Relaxed surfaces of Y4N3 (R-3m)

Miller indices refer to the conventional cell with roughly a = 3.5 Å, c = 34.5 Å. A slab's termination, or an adsorbate's site, needn't be the most stable one. Unless it was free, the lattice is the bulk crystal's, which may come from another functional.

A (0001) slab with C added as an adsorbate (CN9Y12), relaxed in RPBE with the first 12 atoms held:
22
Lattice="0 6.0149 0 -5.209 3.0074 0 0 0 23.5235" pbc="T T F"
Y 0 0 6.327
Y -1.736 3.007 6.327
Y -3.473 6.015 6.327
N -1.736 1.002 7.57
N -3.473 4.01 7.57
N 0 4.01 7.57
Y -3.473 2.005 9.13
Y 0 2.005 9.13
Y -1.736 5.012 9.13
N 0 0 10.512
N -1.736 3.007 10.512
N -3.473 6.015 10.512
Y -1.737 1.003 11.938
Y -3.473 4.01 11.938
Y 0 4.01 11.886
N -0.001 2.014 13.407
N -1.729 5.008 13.407
N -3.481 8.016 13.407
Y -1.644 3.062 14.726
Y -0.001 5.908 14.726
Y -3.567 6.069 14.726
C -0.001 4.011 15.924

A (0001) slab with C added as an adsorbate (CN9Y12), relaxed in RPBE with the first 12 atoms held:
22
Lattice="0 6.0149 0 -5.209 3.0074 0 0 0 23.5235" pbc="T T F"
Y 0 0 6.327
Y -1.736 3.007 6.327
Y -3.473 6.015 6.327
N -1.736 1.002 7.57
N -3.473 4.01 7.57
N 0 4.01 7.57
Y -3.473 2.005 9.13
Y 0 2.005 9.13
Y -1.736 5.012 9.13
N 0 0 10.512
N -1.736 3.007 10.512
N -3.473 6.015 10.512
Y -1.723 1.01 11.902
Y -3.486 4.018 11.902
Y 0 3.995 11.902
N 0 2.005 13.223
N -3.473 2.005 13.543
N -1.736 5.013 13.543
Y 0 0.076 14.725
Y -1.671 2.971 14.726
Y -3.538 5.978 14.726
C 0 2.005 15.978

A (0001) slab with O added as an adsorbate (N9OY12), relaxed in RPBE with the first 12 atoms held:
22
Lattice="0 6.0149 0 -5.209 3.0074 0 0 0 23.5235" pbc="T T F"
Y 0 0 6.327
Y -1.736 3.007 6.327
Y -3.473 6.015 6.327
N -1.736 1.002 7.57
N -3.473 4.01 7.57
N 0 4.01 7.57
Y -3.473 2.005 9.13
Y 0 2.005 9.13
Y -1.736 5.012 9.13
N 0 0 10.512
N -1.736 3.007 10.512
N -3.473 6.015 10.512
Y -1.737 1.003 11.919
Y -3.473 4.01 11.919
Y 0 4.01 11.875
N -0.001 2.037 13.424
N -1.708 4.996 13.424
N -3.501 8.005 13.424
Y -1.643 3.062 14.742
Y -0.001 5.907 14.742
Y -3.568 6.07 14.744
O -0.002 4.011 15.798

A (0001) slab with N added as an adsorbate (N10Y12), relaxed in RPBE with the first 12 atoms held:
22
Lattice="0 6.0149 0 -5.209 3.0074 0 0 0 23.5235" pbc="T T F"
Y 0 0 6.327
Y -1.736 3.007 6.327
Y -3.473 6.015 6.327
N -1.736 1.002 7.57
N -3.473 4.01 7.57
N 0 4.01 7.57
Y -3.473 2.005 9.13
Y 0 2.005 9.13
Y -1.736 5.012 9.13
N 0 0 10.512
N -1.736 3.007 10.512
N -3.473 6.015 10.512
Y -1.737 1.003 11.865
Y -3.473 4.01 11.926
Y 0 4.01 11.926
N -3.449 1.991 13.414
N -0.024 1.992 13.415
N -1.737 5.04 13.415
Y -0.118 0.068 14.737
Y -1.736 2.872 14.736
Y -3.355 6.082 14.736
N -1.737 1.003 15.821

A (0001) slab with H added as an adsorbate (HN9Y12), relaxed in RPBE with the first 12 atoms held:
22
Lattice="0 6.0149 0 -5.209 3.0074 0 0 0 23.5235" pbc="T T F"
Y 0 0 6.327
Y -1.736 3.007 6.327
Y -3.473 6.015 6.327
N -1.736 1.002 7.57
N -3.473 4.01 7.57
N 0 4.01 7.57
Y -3.473 2.005 9.13
Y 0 2.005 9.13
Y -1.736 5.012 9.13
N 0 0 10.512
N -1.736 3.007 10.512
N -3.473 6.015 10.512
Y -1.736 1.002 11.89
Y -3.473 4.011 11.89
Y 0 4.009 11.89
N -3.462 1.999 13.452
N -0.012 1.998 13.455
N -1.736 5.026 13.455
Y -0.021 0.012 14.692
Y -1.738 2.98 14.69
Y -3.45 6.03 14.69
H -1.735 1.002 15.728

A (0001) slab with H added as an adsorbate (HN9Y12), relaxed in RPBE with the first 12 atoms held:
22
Lattice="0 6.0149 0 -5.209 3.0074 0 0 0 23.5235" pbc="T T F"
Y 0 0 6.327
Y -1.736 3.007 6.327
Y -3.473 6.015 6.327
N -1.736 1.002 7.57
N -3.473 4.01 7.57
N 0 4.01 7.57
Y -3.473 2.005 9.13
Y 0 2.005 9.13
Y -1.736 5.012 9.13
N 0 0 10.512
N -1.736 3.007 10.512
N -3.473 6.015 10.512
Y -3.467 4.007 11.896
Y 0 4.016 11.896
Y -1.742 7.014 11.896
N 0 2.005 13.364
N -1.737 5.012 13.476
N -3.473 8.019 13.476
Y 0 0.069 14.711
Y -1.676 2.971 14.712
Y -3.533 5.979 14.712
H 0 2.003 15.959

A (0001) slab with OH added as an adsorbate (HN9OY12), relaxed in RPBE with the first 12 atoms held:
23
Lattice="0 6.0149 0 -5.209 3.0074 0 0 0 23.5235" pbc="T T F"
Y 0 0 6.327
Y -1.736 3.007 6.327
Y -3.473 6.015 6.327
N -1.736 1.002 7.57
N -3.473 4.01 7.57
N 0 4.01 7.57
Y -3.473 2.005 9.13
Y 0 2.005 9.13
Y -1.736 5.012 9.13
N 0 0 10.512
N -1.736 3.007 10.512
N -3.473 6.015 10.512
Y -1.736 1.002 11.887
Y -3.473 4.01 11.887
Y 0 4.01 11.885
N 0 2.036 13.459
N -1.709 4.997 13.458
N -3.5 8.004 13.459
Y -1.706 3.025 14.697
Y -3.503 6.033 14.697
Y 0 5.98 14.696
O 0 4.01 16.007
H -0.001 4.011 16.975

A (0001) slab with OH added as an adsorbate (HN9OY12), relaxed in RPBE with the first 12 atoms held:
23
Lattice="0 6.0149 0 -5.209 3.0074 0 0 0 23.5235" pbc="T T F"
Y 0 0 6.327
Y -1.736 3.007 6.327
Y -3.473 6.015 6.327
N -1.736 1.002 7.57
N -3.473 4.01 7.57
N 0 4.01 7.57
Y -3.473 2.005 9.13
Y 0 2.005 9.13
Y -1.736 5.012 9.13
N 0 0 10.512
N -1.736 3.007 10.512
N -3.473 6.015 10.512
Y -1.731 0.999 11.898
Y -3.473 4.017 11.898
Y -0.006 4.007 11.898
N -3.473 2.005 13.385
N 0 2.005 13.476
N -1.736 5.012 13.475
Y -5.16 2.979 14.709
Y -1.786 2.979 14.709
Y -3.473 6.071 14.709
O -3.473 8.019 16.101
H -3.474 8.019 17.071
